Relaxed surfaces of Ti2SiC (P63/mmc)

Miller indices refer to the conventional cell with roughly a = 3.0 Å, c = 12.8 Å. A slab's termination, or an adsorbate's site, needn't be the most stable one. Unless it was free, the lattice is the bulk crystal's, which may come from another functional.

A (10-10) slab with H added as an adsorbate (16 C, 1 H, 16 Si and 32 Ti atoms), relaxed in r2SCAN with the first 32 atoms held:
65
Lattice="6.0912 0 0 0 12.8047 0 0 0 26.1294" pbc="T T F"
Si 1.523 3.201 6.348
Si 4.568 3.201 6.348
Ti 0 1.208 7.127
Ti 3.046 1.208 7.127
Ti 0 5.194 7.127
Ti 3.046 5.194 7.127
C 1.523 6.451 7.79
C 4.568 6.451 7.79
C 1.523 12.756 7.79
C 4.568 12.756 7.79
Ti 0 7.569 8.717
Ti 3.046 7.569 8.717
Ti 0 11.639 8.717
Ti 3.046 11.639 8.717
Si 0 3.201 8.816
Si 3.046 3.201 8.816
Ti 1.523 1.13 9.643
Ti 4.568 1.13 9.643
Ti 1.523 5.273 9.643
Ti 4.568 5.273 9.643
Si 1.523 9.604 9.559
Si 4.568 9.604 9.559
C 0 6.444 10.494
C 3.046 6.444 10.494
C 0 12.763 10.494
C 3.046 12.763 10.494
Si 1.523 3.201 11.277
Si 4.568 3.201 11.277
Ti 1.523 7.591 11.389
Ti 4.568 7.591 11.389
Ti 1.523 11.616 11.389
Ti 4.568 11.616 11.389
Ti 0 1.185 12.243
Ti 3.046 1.186 12.24
Ti 0 5.215 12.24
Ti 3.046 5.217 12.24
Si 0 9.603 12.347
Si 3.046 9.601 12.338
C 1.522 0.041 13.136
C 4.57 0.041 13.136
C 1.522 6.359 13.136
C 4.569 6.359 13.136
Ti 0 7.531 13.987
Ti 3.046 7.53 13.994
Ti 0 11.671 13.995
Ti 3.046 11.676 13.983
Si 0 3.202 14.063
Si 3.046 3.2 14.059
Si 1.536 9.599 14.785
Si 4.556 9.599 14.785
Ti 1.52 1.165 14.915
Ti 4.571 1.165 14.915
Ti 1.524 5.235 14.915
Ti 4.567 5.235 14.915
C 0 0.055 15.85
C 3.046 0.063 15.845
C 0 6.334 15.831
C 3.046 6.356 15.838
Ti 1.52 7.603 16.5
Ti 4.571 7.603 16.5
Ti 1.545 11.595 16.488
Ti 4.546 11.595 16.488
Si 0 9.688 17.082
Si 3.046 9.598 17.345
H 0 8.164 17.756

A (10-10) slab with H added as an adsorbate (16 C, 1 H, 16 Si and 32 Ti atoms), relaxed in r2SCAN with the first 32 atoms held:
65
Lattice="6.0912 0 0 0 12.8047 0 0 0 26.1294" pbc="T T F"
Si 1.523 3.201 6.348
Si 4.568 3.201 6.348
Ti 0 1.208 7.127
Ti 3.046 1.208 7.127
Ti 0 5.194 7.127
Ti 3.046 5.194 7.127
C 1.523 6.451 7.79
C 4.568 6.451 7.79
C 1.523 12.756 7.79
C 4.568 12.756 7.79
Ti 0 7.569 8.717
Ti 3.046 7.569 8.717
Ti 0 11.639 8.717
Ti 3.046 11.639 8.717
Si 0 3.201 8.816
Si 3.046 3.201 8.816
Ti 1.523 1.13 9.643
Ti 4.568 1.13 9.643
Ti 1.523 5.273 9.643
Ti 4.568 5.273 9.643
Si 1.523 9.604 9.559
Si 4.568 9.604 9.559
C 0 6.444 10.494
C 3.046 6.444 10.494
C 0 12.763 10.494
C 3.046 12.763 10.494
Si 1.523 3.201 11.277
Si 4.568 3.201 11.277
Ti 1.523 7.591 11.389
Ti 4.568 7.591 11.389
Ti 1.523 11.616 11.389
Ti 4.568 11.616 11.389
Ti 0 1.189 12.238
Ti 3.046 1.19 12.239
Ti 0 5.211 12.237
Ti 3.046 5.214 12.233
Si 3.046 9.606 12.338
Si 0 9.598 12.376
C 1.523 0.046 13.135
C 4.568 0.046 13.135
C 1.524 6.36 13.136
C 4.567 6.36 13.136
Ti 0 7.505 14.006
Ti 3.046 7.542 13.981
Ti 0 11.685 13.988
Ti 3.046 11.678 13.984
Si 0 3.205 14.05
Si 3.046 3.205 14.067
Si 1.521 9.609 14.804
Si 4.571 9.609 14.804
Ti 1.523 1.17 14.913
Ti 4.568 1.17 14.913
Ti 1.556 5.232 14.895
Ti 4.536 5.232 14.895
C 0 0.056 15.844
C 3.046 0.054 15.84
C 3.046 6.378 15.833
C 0 6.348 15.925
H 0 5.262 16.305
Ti 1.546 7.652 16.505
Ti 4.545 7.652 16.505
Ti 1.523 11.599 16.498
Ti 4.568 11.599 16.498
Si 0 9.619 17.3
Si 3.046 9.631 17.313

A (10-10) slab with H added as an adsorbate (16 C, 1 H, 16 Si and 32 Ti atoms), relaxed in r2SCAN with the first 32 atoms held:
65
Lattice="6.0912 0 0 0 12.8047 0 0 0 26.1294" pbc="T T F"
Si 1.523 3.201 6.348
Si 4.568 3.201 6.348
Ti 0 1.208 7.127
Ti 3.046 1.208 7.127
Ti 0 5.194 7.127
Ti 3.046 5.194 7.127
C 1.523 6.451 7.79
C 4.568 6.451 7.79
C 1.523 12.756 7.79
C 4.568 12.756 7.79
Ti 0 7.569 8.717
Ti 3.046 7.569 8.717
Ti 0 11.639 8.717
Ti 3.046 11.639 8.717
Si 0 3.201 8.816
Si 3.046 3.201 8.816
Ti 1.523 1.13 9.643
Ti 4.568 1.13 9.643
Ti 1.523 5.273 9.643
Ti 4.568 5.273 9.643
Si 1.523 9.604 9.559
Si 4.568 9.604 9.559
C 0 6.444 10.494
C 3.046 6.444 10.494
C 0 12.763 10.494
C 3.046 12.763 10.494
Si 1.523 3.201 11.277
Si 4.568 3.201 11.277
Ti 1.523 7.591 11.389
Ti 4.568 7.591 11.389
Ti 1.523 11.616 11.389
Ti 4.568 11.616 11.389
Ti 0 1.186 12.24
Ti 3.046 1.186 12.24
Ti 0 5.216 12.239
Ti 3.046 5.215 12.239
Si 3.046 9.601 12.338
Si 0 9.607 12.368
C 1.52 0.04 13.138
C 4.572 0.04 13.138
C 1.522 6.358 13.135
C 4.569 6.358 13.135
Ti 0 7.527 13.99
Ti 3.046 7.527 13.986
Ti 0 11.676 14.005
Ti 3.046 11.669 13.978
Si 0 3.201 14.053
Si 3.046 3.206 14.062
Si 1.533 9.593 14.8
Si 4.558 9.593 14.8
Ti 1.548 1.18 14.899
Ti 4.543 1.18 14.899
Ti 1.521 5.234 14.912
Ti 4.57 5.234 14.912
C 3.046 0.038 15.828
C 0 6.347 15.846
C 3.046 6.345 15.843
C 0 0.107 15.87
Ti 1.525 7.605 16.498
Ti 4.567 7.605 16.498
Ti 1.557 11.552 16.481
Ti 4.534 11.552 16.481
H 0 0.059 17.014
Si 0 9.591 17.271
Si 3.046 9.581 17.299

A (10-10) slab (16 C, 16 Si and 32 Ti atoms), relaxed in r2SCAN with the first 32 atoms held:
64
Lattice="6.0912 0 0 0 12.8047 0 0 0 26.1294" pbc="T T F"
Si 1.523 3.201 6.348
Si 4.568 3.201 6.348
Ti 0 1.208 7.127
Ti 3.046 1.208 7.127
Ti 0 5.194 7.127
Ti 3.046 5.194 7.127
C 1.523 6.451 7.79
C 4.568 6.451 7.79
C 1.523 12.756 7.79
C 4.568 12.756 7.79
Ti 0 7.569 8.717
Ti 3.046 7.569 8.717
Ti 0 11.639 8.717
Ti 3.046 11.639 8.717
Si 0 3.201 8.816
Si 3.046 3.201 8.816
Ti 1.523 1.13 9.643
Ti 4.568 1.13 9.643
Ti 1.523 5.273 9.643
Ti 4.568 5.273 9.643
Si 1.523 9.604 9.559
Si 4.568 9.604 9.559
C 0 6.444 10.494
C 3.046 6.444 10.494
C 0 12.763 10.494
C 3.046 12.763 10.494
Si 1.523 3.201 11.277
Si 4.568 3.201 11.277
Ti 1.523 7.591 11.389
Ti 4.568 7.591 11.389
Ti 1.523 11.616 11.389
Ti 4.568 11.616 11.389
Ti 0 1.186 12.243
Ti 3.046 1.185 12.243
Ti 0 5.216 12.243
Ti 3.046 5.217 12.243
Si 3.046 9.604 12.342
Si 0 9.603 12.362
C 1.522 0.04 13.138
C 4.569 0.04 13.138
C 1.522 6.361 13.138
C 4.569 6.361 13.138
Ti 0 7.531 13.99
Ti 3.046 7.533 13.989
Ti 0 11.675 13.989
Ti 3.046 11.673 13.989
Si 0 3.201 14.072
Si 3.046 3.201 14.07
Si 1.523 9.603 14.817
Si 4.569 9.603 14.817
Ti 1.523 1.164 14.916
Ti 4.568 1.164 14.916
Ti 1.523 5.238 14.915
Ti 4.568 5.238 14.915
C 0 0.048 15.846
C 3.046 0.047 15.844
C 0 6.353 15.847
C 3.046 6.354 15.844
Ti 1.524 7.611 16.504
Ti 4.568 7.611 16.504
Ti 1.524 11.594 16.503
Ti 4.567 11.594 16.503
Si 0 9.602 17.297
Si 3.046 9.602 17.299
